Relaxed crystal structures

RaTiO3 (R3m), relaxed in r2SCANh:
{"group": "R3m", "cell": {"a": 5.782, "c": 7.145}, "sites": [["Ra", "3a", 0, 0, 0], ["Ti", "3a", 0, 0, 0.4807], ["O", "9b", 0.1603, 0.3206, 0.3541]]}

RaTiO3 (Cmcm), relaxed in r2SCANh:
{"group": "Cmcm", "cell": {"a": 6.371, "b": 14.525, "c": 4.049}, "sites": [["Ra", "4c", 0, 0.1756, 0.25], ["Ti", "4c", 0, 0.4196, 0.25], ["O", "4c", 0, 0.5541, 0.25], ["O", "8g", 0.222, 0.3458, 0.25]]}

RaTiO3 (Pma2), relaxed in r2SCANh:
{"group": "Pma2", "cell": {"a": 6.026, "b": 5.841, "c": 4.672}, "sites": [["Ra", "2c", 0.25, 0.7185, 0.038], ["Ti", "2c", 0.25, 0.1842, 0.4975], ["O", "2a", 0, 0, 0.5899], ["O", "2c", 0.25, 0.193, 0.1176], ["O", "2c", 0.25, 0.4753, 0.575]]}

RaTiO3 (R-3), relaxed in r2SCANh:
{"group": "R-3", "cell": {"a": 5.451, "c": 17.375}, "sites": [["Ra", "6c", 0, 0, 0.3778], ["Ti", "6c", 0, 0, 0.1586], ["O", "18f", 0.3297, 0.1259, 0.2349]]}

SrTiO3 (R-3), relaxed in r2SCANh:
{"group": "R-3", "cell": {"a": 5.362, "c": 15.828}, "sites": [["Sr", "6c", 0, 0, 0.3687], ["Ti", "6c", 0, 0, 0.1534], ["O", "18f", 0.3265, 0.0793, 0.2387]]}

BaTiO3 (Cmcm), relaxed in r2SCANh:
{"group": "Cmcm", "cell": {"a": 6.187, "b": 14.49, "c": 3.991}, "sites": [["Ba", "4c", 0, 0.1793, 0.25], ["Ti", "4c", 0, 0.4183, 0.25], ["O", "4c", 0, 0.5542, 0.25], ["O", "8g", 0.2274, 0.3437, 0.25]]}

RaTiO3 (P63mc), relaxed in r2SCAN:
{"group": "P6_3mc", "cell": {"a": 5.945, "c": 5.141}, "sites": [["Ra", "2b", "1/3", "2/3", 0.75], ["Ti", "2a", 0, 0, 0.0229], ["O", "6c", 0.1473, 0.8527, 0.3143]]}

RaTiO3 (Amm2), relaxed in r2SCANh:
{"group": "Amm2", "cell": {"a": 3.954, "b": 5.889, "c": 5.954}, "sites": [["Ra", "2a", 0, 0, 0], ["Ti", "2b", 0.5, 0, 0.5224], ["O", "2a", 0, 0, 0.4752], ["O", "4e", 0.5, 0.2656, 0.2196]]}

RaTiO3 (P4mm), relaxed in r2SCANh:
{"group": "P4mm", "cell": {"a": 3.979, "c": 4.359}, "sites": [["Ra", "1a", 0, 0, 0], ["Ti", "1b", 0.5, 0.5, 0.5233], ["O", "1b", 0.5, 0.5, 0.9298], ["O", "2c", 0.5, 0, 0.4697]]}
